Relaxed structures: amorphous SiO2/HfO2 with an oxide layer of 50% Mo and 50% V

Each slab has the added oxide between SiO2 below and HfO2 above. Learned potentials melted, quenched and relaxed it. DFT then relaxed only its middle, for up to 12 steps.

A slab (Hf24Mo4O118Si24V4), relaxed in r2SCAN:
174
Lattice="10.5 0 0 0 10.5 0 0 0 31" pbc="T T F"
O 9.705 2.914 5.536
O 0.666 5.363 5.454
O 2.442 7.147 5.824
O 4.953 0.424 5.895
O 10.183 0.298 5.963
O 7.594 1.298 5.974
O 0.193 8.203 6.06
O 2.316 9.972 6.061
Si 9.18 1.547 6.313
Si 10.303 4.247 6.27
O 4.221 5.457 6.302
Si 0.956 6.766 6.277
O 5.508 2.968 6.43
O 4.506 8.368 6.523
Si 0.749 9.684 6.526
Si 6.073 1.426 6.577
O 6.653 5.391 6.568
Si 3.874 9.891 6.597
O 9.153 5.271 6.728
Si 3.725 6.947 6.76
Si 5.353 4.503 6.947
O 0.578 3.699 7.591
Si 7.882 5.614 7.573
O 9.308 1.839 7.911
O 0.909 6.389 7.877
O 6.154 0.969 8.142
O 7.91 7.113 8.224
O 0.769 9.697 8.16
O 3.804 10.355 8.162
O 3.369 6.848 8.356
O 5.13 4.514 8.568
Si 10.492 2.656 8.686
O 7.689 4.542 8.794
Si 4.909 0.551 9.111
O 1.204 1.643 9.064
Si 2.011 6.292 9.062
Si 0.844 0.122 9.474
O 4.282 1.893 9.748
Si 6.309 4.559 9.687
O 9.896 3.458 9.933
O 2.166 4.897 9.874
Si 7.657 7.079 9.882
O 9.956 0.218 10.315
O 6.409 6.077 10.288
O 1.867 7.429 10.252
O 5.249 10.018 10.278
O 7.353 8.536 10.448
O 1.944 10.049 10.472
O 6.142 3.376 10.8
O 8.942 6.593 10.785
Si 4.78 2.481 11.17
Si 2.135 8.661 11.277
Si 2.38 4.365 11.409
Si 10.148 3.416 11.523
O 7.828 0.247 11.738
O 1.237 3.287 11.748
O 3.775 3.631 11.665
Si 9.384 0.641 11.78
Si 4.81 10.025 11.846
Si 7.431 9.207 11.919
O 3.55 9.011 12.016
O 4.781 1.164 12.17
O 9.4 2.18 12.157
O 9.559 4.671 12.287
O 2.195 5.617 12.443
Si 8.97 6.164 12.359
O 1.059 8.416 12.45
O 5.994 9.241 12.647
O 8.629 8.443 12.756
O 10.159 10.404 12.969
O 7.498 6.057 13.057
Si 10.206 8.799 13.289
O 10.101 6.769 13.422
O 4.783 5.343 13.798
V 1.198 5.919 13.871
O 6.673 3.361 13.967
Mo 6.401 5.031 14.187
O 0.85 4.568 14.589
O 0.015 8.808 14.914
O 1.911 6.966 15.045
O 2.597 9.585 15.36
V 1.509 8.556 15.808
O 5.333 0.195 15.913
O 6.731 5.488 16.018
O 5.777 7.88 17.101
O 5.81 2.587 17.428
Mo 5.45 0.83 17.468
O 2.771 6.832 17.521
O 1.1 8.909 17.543
O 8.959 9.34 17.544
Mo 6.496 6.448 17.583
O 9.39 2.304 17.703
O 1.772 4.325 17.712
O 1.845 1.239 17.772
O 0.027 6.537 18.122
O 8.091 7.009 18.229
O 6.976 0.451 18.273
Hf 0.662 2.703 18.337
V 1.737 5.912 18.308
O 7.955 4.507 18.54
Mo 9.957 8.382 18.466
Hf 7.666 2.536 18.622
O 4.202 0.192 18.723
O 5.295 5.697 18.7
Hf 2.02 0.065 19.318
Hf 8.921 5.655 19.799
O 0.328 9.483 19.778
O 10.477 4.107 19.931
O 0.773 1.631 20.033
O 6.243 3.24 20.122
O 2.034 6.103 20.063
O 9.301 7.759 20.151
O 3.189 8.749 20.24
O 6.341 8.727 20.327
O 8.306 1.885 20.45
O 3.353 3.668 20.433
Hf 5.009 4.741 20.491
Hf 4.817 9.92 20.634
O 7.295 5.867 20.948
O 2.945 0.682 21.015
V 1.091 5.038 21.348
Hf 10.046 2.189 21.639
O 10.185 5.876 21.608
O 4.789 6.358 21.632
O 5.327 1.047 21.715
Hf 10.104 8.927 21.727
O 9.871 0.325 21.93
Hf 3.385 2.349 21.908
Hf 6.812 2.4 21.859
Hf 3.114 7.543 21.876
Hf 6.613 7.533 21.857
O 1.359 3.317 22.257
O 5.076 3.57 22.39
O 2.087 5.811 22.425
O 1.463 8.65 22.413
O 4.796 8.764 22.409
O 8.516 3.351 22.468
O 8.281 8.575 22.458
O 3.202 2.22 24.082
O 6.701 2.224 24.081
O 10.199 2.222 24.087
O 3.202 7.471 24.079
O 6.701 7.473 24.072
O 10.208 7.473 24.068
O 3.205 4.747 24.272
O 10.207 4.747 24.271
O 6.705 4.751 24.27
O 3.207 9.998 24.278
O 6.703 10.001 24.272
O 10.206 10.002 24.265
Hf 1.456 3.632 24.565
Hf 4.955 3.634 24.561
Hf 8.454 3.636 24.566
Hf 1.454 8.884 24.557
Hf 4.955 8.885 24.562
Hf 8.455 8.888 24.551
Hf 3.206 0.97 25.667
Hf 6.705 0.972 25.665
Hf 10.204 0.967 25.666
Hf 3.206 6.218 25.662
Hf 6.706 6.223 25.657
Hf 10.208 6.224 25.655
O 1.454 2.264 26.041
O 4.953 2.265 26.036
O 8.448 2.268 26.043
O 1.449 7.516 26.032
O 4.958 7.513 26.035
O 8.456 7.519 26.022
O 1.457 5.074 26.087
O 4.956 5.072 26.085
O 8.457 5.079 26.085
O 1.451 10.322 26.086
O 4.957 10.322 26.093
O 8.457 10.324 26.083

A slab (Hf24Mo4O118Si24V4), relaxed in r2SCAN:
174
Lattice="10.5 0 0 0 10.5 0 0 0 31" pbc="T T F"
O 9.567 7.525 5.436
O 6.724 8.22 5.415
O 1.742 6.793 5.892
O 4.538 7.1 5.936
Si 8.147 7.855 6.205
Si 0.199 6.823 6.415
Si 5.357 8.448 6.354
O 7.968 3.675 6.585
O 10.166 5.298 6.664
Si 3.17 6.574 6.665
O 4.016 9.436 6.696
O 6.979 1.038 6.877
O 5.403 3.307 6.865
O 3.407 5.007 6.916
O 7.877 6.436 7.049
O 8.493 9.266 6.987
Si 6.842 2.643 7.213
Si 8.683 5.002 7.271
O 6.141 8.973 7.71
Si 7.304 10.127 7.698
Si 4.506 4.257 7.832
O 0.11 7.643 7.817
O 3.148 7.397 8.069
Si 3.329 9.028 8.144
O 1.824 9.548 8.393
O 5.345 5.358 8.745
O 6.963 2.756 8.823
O 3.683 3.305 8.843
O 8.854 4.557 8.844
Si 0.592 8.653 8.98
O 7.638 0.006 9.225
O 9.391 1.949 9.47
O 4.172 9.455 9.46
O 10.077 9.801 9.464
Si 8.322 3.194 9.589
Si 9.063 0.421 9.934
Si 5.319 5.75 10.329
O 0.947 7.748 10.271
Si 3.304 3.622 10.394
O 1.875 4.421 10.593
O 4.485 7.102 10.552
Si 4.474 8.679 10.836
O 6.79 6.06 10.924
O 4.502 4.534 11.028
O 7.84 3.353 11.121
O 3.156 2.232 11.212
O 5.886 9.239 11.392
O 9.284 0.389 11.535
O 9.181 7.072 11.459
Si 0.232 7.497 11.703
O 10.105 3.934 12.028
Si 1.073 4.605 12.011
Si 7.8 6.522 12.111
O 3.385 8.863 12.052
O 0.972 6.195 12.387
O 1.22 0.978 12.474
Si 8.568 3.745 12.513
O 0.306 8.904 12.53
Si 2.373 2.111 12.628
Si 10.423 10.495 12.642
Si 6.454 9.156 12.908
O 1.873 3.619 13.046
O 8.076 5.206 13.025
O 7.213 7.731 13.024
O 7.316 0.01 13.159
O 8.287 2.578 13.637
Si 3.651 8.759 13.649
O 3.452 1.727 13.782
O 5.563 3.999 13.937
O 5.194 9.204 13.93
O 9.766 0.331 14.082
O 3.434 7.324 14.344
V 8.096 0.97 14.402
O 2.676 9.807 14.429
O 8.062 9.275 15.311
Mo 3.201 0.804 15.411
O 6.788 1.034 15.49
Mo 4.985 4.032 15.518
O 1.03 7.661 15.467
O 3.544 5.097 15.565
Mo 2.422 6.823 15.893
O 1.747 1.3 16.053
O 4.604 2.216 16.081
O 8.619 6.728 16.204
O 9.045 1.346 16.287
O 6.209 4.747 16.506
O 1.286 5.356 16.598
O 4.133 10.338 16.642
Mo 8.267 8.456 16.794
O 8.721 4.144 17.08
O 3.051 7.63 17.293
Hf 5.765 0.801 17.357
O 0.182 2.892 17.632
V 8.169 5.596 17.608
O 9.806 8.81 17.603
V 9.008 2.112 17.717
O 2.851 3.212 17.692
V 1.405 4.055 17.683
O 6.983 9.744 17.736
O 7.023 7.322 17.806
O 7.16 2.261 17.887
O 9.313 6.231 18.832
O 9.168 0.938 18.98
O 7.177 5.038 19.018
O 4.916 1.8 19.121
O 1.617 4.621 19.315
O 4.838 9.688 19.321
O 1.512 7.147 19.45
O 4.828 7.125 19.449
O 1.482 9.677 19.439
Hf 6.459 8.351 19.454
Hf 6.546 3.163 19.624
O 4.806 4.28 19.624
Hf 10.337 8.283 19.608
Hf 3.156 8.279 19.713
Hf 3.174 3.071 19.784
O 8.857 3.356 19.773
O 8.408 8.915 19.848
O 1.14 2.259 19.975
Si 10.187 2.813 20.543
Hf 8.452 5.537 20.728
O 6.831 1.482 20.804
Hf 8.421 0.144 20.925
Hf 4.98 0.422 20.917
O 6.882 6.825 20.91
Hf 1.422 0.424 21.001
Hf 1.474 5.796 21.012
Hf 5.033 5.773 20.961
O 3.252 1.523 21.08
O 10.112 6.77 21.114
O 3.215 6.851 21.26
O 10.393 4.197 21.419
O 3.056 4.284 21.435
O 6.728 4.278 21.42
O 3.201 9.536 21.392
O 10.298 9.533 21.367
O 6.552 9.554 21.384
O 9.956 1.513 21.475
O 1.436 0.173 23.078
O 4.948 0.175 23.076
O 8.441 0.18 23.076
O 1.444 5.423 23.071
O 4.939 5.425 23.073
O 8.44 5.428 23.07
O 1.442 2.893 23.267
O 4.941 2.896 23.263
O 8.441 2.901 23.271
O 1.439 8.146 23.268
O 4.94 8.147 23.272
O 8.44 8.151 23.267
Hf 3.191 4.012 23.554
Hf 6.69 4.014 23.553
Hf 10.192 4.012 23.553
Hf 3.19 9.26 23.559
Hf 6.69 9.266 23.561
Hf 10.19 9.266 23.56
Hf 1.44 1.427 24.661
Hf 4.941 1.428 24.658
Hf 8.44 1.428 24.662
Hf 1.439 6.673 24.657
Hf 4.939 6.675 24.66
Hf 8.439 6.678 24.655
O 3.192 0.131 25.028
O 6.694 0.133 25.036
O 10.188 0.132 25.037
O 3.19 5.379 25.029
O 6.689 5.382 25.028
O 10.192 5.382 25.025
O 3.191 2.573 25.084
O 6.688 2.576 25.082
O 10.191 2.575 25.085
O 3.187 7.822 25.087
O 6.69 7.824 25.085
O 10.188 7.823 25.084

A slab (Hf24Mo4O118Si24V4), relaxed in r2SCAN:
174
Lattice="10.5 0 0 0 10.5 0 0 0 30" pbc="T T F"
O 8.241 4.316 5.003
O 5.349 4.508 5.135
O 0.232 5.026 5.122
O 10.277 2.437 5.524
O 2.716 5.594 5.536
O 0.695 7.567 5.592
Si 9.689 3.949 5.708
Si 6.854 4.629 5.817
O 0.072 10.287 5.771
Si 1.188 6.043 5.939
O 8.18 1.117 5.964
O 2.595 9.152 5.951
Si 3.985 4.705 6.061
O 5.634 1.477 6.184
Si 9.772 1.103 6.322
O 3.477 3.138 6.299
O 6.851 6.189 6.327
Si 0.996 9.025 6.259
O 5.046 8.304 6.764
Si 7.044 1.832 6.879
Si 4.295 1.884 6.996
O 6.988 3.467 6.969
Si 3.743 9.258 7.1
O 3.729 0.395 7.314
O 9.613 4.097 7.335
O 4.532 5.652 7.311
Si 5.669 6.847 7.266
O 0.929 5.877 7.55
O 0.747 9.041 7.869
O 9.845 1.242 7.974
O 7.288 1.22 8.375
O 4.702 2.615 8.381
Si 10.188 5.199 8.374
O 3.22 8.6 8.493
O 8.946 6.193 8.658
O 6.398 7.083 8.691
Si 1.729 8.539 9.071
Si 8.75 1.261 9.168
O 2.983 4.657 9.409
Si 7.688 6.663 9.563
Si 3.946 3.353 9.674
O 1.577 7.071 9.721
O 0.391 4.759 9.763
O 8.902 2.625 10.046
Si 1.796 5.51 10.14
O 1.604 9.662 10.193
O 9.081 0.08 10.262
O 7.953 7.97 10.496
O 3.002 2.342 10.569
O 5.158 3.863 10.594
O 7.387 5.468 10.601
Si 8.571 2.682 11.644
O 6.992 2.342 11.771
O 2.009 5.591 11.75
Si 1.875 9.657 11.775
Si 9.457 10.498 11.87
Si 5.729 3.315 12.008
O 3.015 0.232 12.133
Si 3.142 1.847 12.126
Si 7.671 8.125 12.085
Si 7.699 5.265 12.187
O 8.868 4.142 12.286
O 2.409 8.216 12.256
O 9.352 1.511 12.428
O 0.414 9.991 12.358
O 6.082 8.271 12.496
O 4.56 2.414 12.633
O 8.432 9.447 12.565
O 6.32 4.628 12.802
O 8.134 6.711 12.777
Si 2.319 6.721 12.872
O 2.068 2.352 13.24
O 3.845 6.415 13.401
Mo 5.102 7.654 13.97
O 1.301 6.733 14.105
O 4.297 8.958 14.791
O 5.525 2.297 14.934
V 2.059 2.104 15.024
O 6.166 6.901 15.003
O 9.374 5.987 15.279
V 0.106 7.045 15.413
O 2.79 0.702 15.537
O 0.459 2.136 15.535
O 9.864 8.555 15.561
O 7.349 9.671 15.674
O 2.864 3.406 15.807
O 7.826 1.785 16.015
V 6.214 2.169 16.34
O 3.871 5.874 16.387
O 8.627 3.97 16.801
Mo 8.459 9.298 16.871
Hf 3.913 9.79 16.865
Hf 9.548 2.271 17.009
V 3.868 4.39 16.95
O 9.577 0.187 17.086
O 5.471 0.704 17.087
O 0.478 6.699 17.077
O 5.587 3.755 17.181
O 7.964 7.426 17.24
O 5.058 8.311 17.322
O 2.022 8.871 17.274
Hf 9.081 5.682 17.468
O 0.682 3.696 17.806
O 3.315 4.39 18.542
O 7.52 9.593 18.501
Hf 6.3 7.474 18.667
Mo 1.161 8.16 18.656
O 7.485 5.488 18.782
O 9.9 8.558 18.776
O 3.732 10.339 18.752
O 7.14 2.17 18.92
O 9.666 2.256 19.076
Hf 5.824 0.481 19.23
O 4.733 2.262 19.313
O 10.021 5.369 19.276
O 5.12 5.93 19.324
O 2.047 6.742 19.303
Hf 6.006 3.951 19.36
Mo 0.588 3.515 19.566
O 1.603 1.965 19.734
O 5.471 8.983 19.835
O 1.681 9.242 19.963
Hf 3.428 5.692 20.449
O 7.466 7.481 20.397
Hf 8.678 9.182 20.616
Hf 3.651 9.264 20.588
Hf 8.368 2.029 20.655
Hf 3.316 2.368 20.659
O 1.943 4.196 20.698
Hf 8.567 5.764 20.651
O 7.213 0.339 20.767
O 7.346 3.946 20.845
O 9.713 0.397 21.114
O 9.881 3.719 21.102
O 4.554 4.018 21.072
O 4.356 0.57 21.152
O 4.042 7.412 21.209
O 9.79 7.462 21.195
O 3.325 2.199 22.776
O 8.574 2.192 22.777
O 3.324 5.694 22.776
O 8.573 5.696 22.776
O 3.323 9.192 22.775
O 8.573 9.195 22.777
O 0.604 2.193 22.972
O 5.852 2.194 22.974
O 0.602 5.689 22.973
O 5.852 5.695 22.971
O 0.6 9.192 22.973
O 5.853 9.194 22.973
Hf 4.741 0.443 23.257
Hf 9.989 0.444 23.259
Hf 4.739 3.944 23.259
Hf 9.989 3.941 23.259
Hf 4.739 7.445 23.258
Hf 9.988 7.441 23.258
Hf 2.076 2.193 24.363
Hf 7.326 2.193 24.363
Hf 2.076 5.691 24.363
Hf 7.325 5.694 24.361
Hf 2.075 9.191 24.36
Hf 7.327 9.194 24.364
O 3.373 0.445 24.728
O 8.623 0.446 24.734
O 3.372 3.946 24.735
O 8.62 3.944 24.731
O 3.373 7.443 24.733
O 8.624 7.444 24.735
O 0.931 0.443 24.785
O 6.181 0.443 24.788
O 0.929 3.941 24.789
O 6.179 3.945 24.786
O 0.932 7.441 24.783
O 6.181 7.446 24.785

A slab (Hf24Mo4O118Si24V4), relaxed in r2SCAN:
174
Lattice="10.5 0 0 0 10.5 0 0 0 31" pbc="T T F"
O 6.974 1.133 5.46
O 4.211 0.313 5.641
O 9.504 0.503 5.65
O 8.792 3.213 5.65
O 1.548 0.157 5.684
Si 8.408 1.641 6.048
O 10.424 8.464 6.178
Si 5.689 0.572 6.311
O 9.564 5.928 6.298
Si 0.152 10.073 6.343
Si 2.854 0.858 6.356
O 3.076 2.492 6.431
Si 8.686 4.574 6.595
O 7.142 5.053 6.576
O 6.045 9.573 6.805
Si 9.586 7.378 7.075
O 4.683 4.481 7.193
O 8.088 7.968 7.174
O 5.433 1.809 7.347
Si 4.251 2.934 7.493
Si 5.97 5.375 7.64
O 8.391 1.663 7.683
O 5.741 6.997 7.719
Si 6.633 8.383 7.718
O 2.651 0.529 7.966
O 0.504 2.255 8.021
O 0.215 10.229 7.979
O 9.149 4.119 8.089
Si 9.465 2.589 8.485
Si 1.196 0.878 8.6
O 10.138 7.206 8.608
O 3.826 2.789 9.032
O 6.43 4.784 9.076
O 6.766 9.087 9.16
Si 0.232 6.55 9.977
O 9.11 2.472 10.078
O 1.167 0.811 10.202
O 0.362 4.911 10.227
O 1.778 7.027 10.266
O 8.265 0.114 10.446
Si 4.178 3.467 10.489
O 3.397 4.903 10.499
Si 6.546 5.094 10.641
Si 6.927 9.747 10.573
O 5.575 0.096 10.841
O 8.062 4.924 11.066
Si 8.534 1.476 11.246
O 5.599 3.925 11.159
O 6.068 6.534 11.218
O 9.742 6.947 11.222
Si 2.688 6.138 11.3
O 4.123 2.159 11.446
Si 0.936 1.334 11.722
O 1.262 2.916 11.756
Si 0.669 4.393 11.777
O 7.172 8.788 11.835
Si 5.45 1.297 11.921
O 7.069 1.799 12
Si 8.931 5.815 12.099
O 9.86 1.212 12.186
O 3.584 7.118 12.199
O 1.783 5.382 12.396
Si 6.685 7.407 12.46
O 2.012 0.575 12.65
O 9.892 4.68 12.732
O 7.946 6.614 13.097
O 4.789 0.736 13.305
Si 3.985 7.729 13.627
O 5.612 7.721 13.622
Si 3.248 0.28 13.666
O 3.324 9.166 13.807
O 7.212 3.903 14.141
O 8.236 1.581 15.005
O 3.674 6.89 15.017
O 2.833 0.932 15.082
V 7.093 2.996 15.424
O 0.345 0.285 15.735
O 1.099 5.5 15.701
O 5.322 2.892 15.818
O 6.088 5.619 15.878
Mo 9.109 0.516 16.202
O 8.365 9.457 16.305
Mo 4.986 6.774 16.351
O 5.903 8.321 16.548
Mo 2.077 0.273 16.73
O 7.907 3.696 16.733
O 6.511 0.764 16.877
O 2.44 9.151 16.942
O 2.87 3.762 16.982
V 1.322 4.765 17.084
V 4.259 2.749 17.209
O 3.698 1.127 17.485
O 10.351 3.878 17.507
Mo 6.483 9.762 17.692
O 9.074 1.213 17.785
O 4.489 6.335 17.976
O 1.258 0.875 18.148
V 8.77 4.225 18.316
O 1.481 5.93 18.305
O 8.023 5.719 18.372
O 5.016 2.997 18.637
O 5.112 9.936 18.762
O 7.745 9.805 18.894
O 7.918 3.234 19.442
O 9.84 4.912 19.866
Hf 8.493 1.013 20.035
Hf 4.479 1.074 20.039
O 2.801 2.296 20.036
O 2.903 7.578 20.038
O 6.504 7.613 20.011
O 10.099 10.189 19.991
O 2.889 10.284 20.036
O 10.16 2.223 20.072
Hf 4.699 6.473 20.131
O 9.936 7.367 20.197
O 6.472 1.459 20.297
Hf 1.232 6.26 20.313
Hf 1.21 0.892 20.371
O 3.297 5.11 20.513
Hf 8.143 6.198 20.46
O 6.106 5.075 20.584
Hf 6.652 3.303 21.395
Hf 9.949 3.594 21.53
Hf 2.962 8.911 21.541
Hf 9.966 8.873 21.537
O 8.143 10.021 21.529
O 4.838 10.09 21.538
Hf 2.827 3.534 21.586
Hf 6.484 8.9 21.605
O 1.121 4.76 21.687
O 8.242 4.715 21.829
O 4.706 2.54 21.857
O 1.215 10.001 21.893
O 8.342 2.17 21.958
O 1.263 7.499 22.013
O 4.723 7.483 21.974
O 1.22 2.223 22.06
O 8.17 7.512 22.053
O 2.98 3.398 23.672
O 6.491 3.396 23.674
O 9.988 3.397 23.675
O 2.983 8.645 23.666
O 6.492 8.645 23.668
O 9.986 8.646 23.668
O 2.982 0.868 23.866
O 6.488 0.868 23.864
O 9.984 0.869 23.869
O 2.986 6.117 23.867
O 6.484 6.116 23.863
O 9.983 6.117 23.867
Hf 1.234 7.231 24.149
Hf 8.235 7.234 24.149
Hf 1.233 1.984 24.158
Hf 4.735 1.982 24.151
Hf 8.236 1.986 24.156
Hf 4.736 7.232 24.151
Hf 2.983 4.646 25.258
Hf 6.484 4.648 25.257
Hf 9.984 4.647 25.26
Hf 2.983 9.893 25.253
Hf 6.486 9.897 25.253
Hf 9.984 9.894 25.255
O 1.236 3.35 25.634
O 4.731 3.351 25.622
O 8.239 3.351 25.633
O 1.237 8.597 25.623
O 4.736 8.6 25.622
O 8.238 8.6 25.625
O 1.233 0.539 25.684
O 4.735 0.541 25.676
O 8.234 0.543 25.683
O 1.233 5.793 25.681
O 4.736 5.794 25.684
O 8.23 5.795 25.681

A slab (Hf24Mo4O118Si24V4), relaxed in r2SCAN:
174
Lattice="10.5 0 0 0 10.5 0 0 0 31" pbc="T T F"
O 3.003 5.303 5.485
O 2.218 7.992 5.518
O 0.328 6.162 5.718
O 0.389 10.054 5.755
O 3.007 0.001 6.048
O 3.948 2.685 6.039
Si 1.937 6.441 6.023
O 8.006 0.011 6.176
O 9.13 8.247 6.244
Si 4.059 4.326 6.331
O 5.602 4.932 6.265
Si 1.809 9.397 6.28
O 8.254 5.712 6.483
Si 9.46 9.825 6.539
Si 9.542 6.713 6.596
Si 3.913 1.186 6.757
O 5.473 0.71 6.913
Si 6.841 5.403 7.262
Si 6.946 0.243 7.419
O 2.064 6.485 7.648
O 3.537 4.511 7.812
O 1.465 8.93 7.843
O 9.767 10.467 8.029
O 6.519 6.773 8.086
O 10.076 6.903 8.123
O 3.166 1.264 8.203
O 7.048 4.171 8.318
O 6.835 9.361 8.289
O 7.665 1.368 8.37
Si 1.074 7.456 8.483
Si 9.141 1.09 9.045
Si 6.793 7.977 9.144
O 10.055 2.446 9.281
Si 3.45 4.206 9.356
Si 3.025 0.557 9.639
O 2.077 3.395 9.626
O 4.841 3.445 9.631
O 3.579 9.532 9.676
Si 6.39 3.836 9.76
O 1.161 7.296 10.078
O 8.084 7.75 10.118
Si 0.571 3.32 10.235
O 3.485 5.563 10.215
O 5.603 8.066 10.234
O 1.567 0.546 10.379
O 8.933 0.377 10.47
O 0.061 4.844 10.471
O 4 1.39 10.618
O 6.51 5.204 10.617
O 7.032 2.655 10.685
Si 4.373 8.829 10.91
Si 0.588 6.222 11.183
O 0.717 2.609 11.693
Si 3.409 6.152 11.719
Si 8.376 7.636 11.727
O 3.495 7.754 11.701
Si 1.258 1.088 11.909
O 9.829 6.916 11.927
Si 8.944 0.167 12.065
Si 4.206 0.946 12.149
O 4.769 9.923 12.056
Si 6.334 5.402 12.216
O 1.855 5.856 12.174
Si 6.842 2.454 12.298
O 8.412 9.151 12.36
O 4.725 5.593 12.539
O 7.258 6.717 12.522
O 0.003 0.287 12.568
O 7.984 1.349 12.727
O 2.669 1.02 12.761
O 5.373 1.882 12.769
O 6.89 3.995 12.899
O 0.994 7.261 15.239
O 6.366 5.131 15.473
O 3.593 0.231 15.592
O 6.461 0.404 15.571
O 7.969 2.985 15.593
O 9.033 5.759 15.733
O 6.176 7.658 15.739
O 1.367 4.662 15.833
O 9.199 0.544 15.906
Mo 0.411 6.008 16.192
V 7.874 1.307 16.259
O 5.207 2.495 16.413
Mo 7.688 4.644 16.356
Mo 4.9 0.504 16.586
O 10.473 9.057 17.344
O 9.676 3.914 17.376
Mo 6.123 7.714 17.397
O 5.2 9.442 17.501
O 7.761 8.969 17.736
O 6.907 3.918 17.896
O 7.417 6.422 17.938
O 4.642 6.815 17.912
O 7.622 1.292 17.985
V 5.299 3.075 18.043
O 0.586 6.45 17.981
O 0.693 1.753 18.209
O 4.35 1.328 18.256
O 4.168 4.175 18.354
V 9.304 9.052 18.389
V 0.059 3.256 18.57
O 1.287 4.253 19.409
O 9.448 7.756 19.724
O 9.494 10.377 19.656
O 5.9 2.472 19.851
O 9.466 2.507 19.883
O 9.334 5.155 19.923
Hf 4.366 6.362 19.929
O 6.033 7.713 19.86
O 2.472 10.133 19.869
O 6.003 5.174 20.032
Hf 0.615 6.209 19.968
O 2.462 7.17 19.982
O 5.976 10.448 20.026
Hf 7.637 1.091 20.076
O 2.507 2.13 20.141
Hf 0.89 0.918 20.182
Hf 7.655 6.25 20.151
Hf 4.16 0.915 20.291
O 3.92 4.75 21.229
Hf 2.29 3.613 21.439
Hf 2.463 8.718 21.375
Hf 5.996 8.965 21.441
Hf 5.865 3.718 21.456
Hf 9.392 3.778 21.511
Hf 9.484 8.922 21.49
O 0.7 9.978 21.639
O 7.821 10.074 21.574
O 0.693 4.845 21.714
O 4.167 9.931 21.713
O 7.66 2.272 21.791
O 7.66 4.812 21.759
O 4.292 7.444 21.782
O 0.614 7.472 21.786
O 7.762 7.507 21.827
O 0.62 2.196 21.861
O 4.302 2.237 21.923
O 2.444 3.348 23.541
O 5.941 3.349 23.538
O 9.443 3.35 23.539
O 2.445 8.596 23.525
O 5.948 8.599 23.524
O 9.451 8.596 23.522
O 2.446 0.821 23.729
O 5.945 0.823 23.733
O 9.448 0.823 23.726
O 2.448 6.066 23.724
O 5.946 6.069 23.717
O 9.447 6.069 23.722
Hf 0.696 1.937 24.021
Hf 4.195 1.938 24.025
Hf 7.697 1.938 24.022
Hf 0.698 7.184 24.005
Hf 4.197 7.185 24.004
Hf 7.697 7.187 24.003
Hf 2.447 4.601 25.123
Hf 5.946 4.605 25.118
Hf 9.444 4.602 25.121
Hf 2.446 9.845 25.113
Hf 5.947 9.847 25.114
Hf 9.448 9.845 25.11
O 0.696 0.49 25.542
O 4.193 0.493 25.548
O 7.699 0.494 25.543
O 0.692 3.303 25.495
O 4.197 3.306 25.498
O 7.694 3.308 25.494
O 0.696 5.746 25.538
O 4.198 5.75 25.539
O 7.693 5.752 25.537
O 0.696 8.548 25.481
O 4.2 8.553 25.476
O 7.699 8.554 25.476
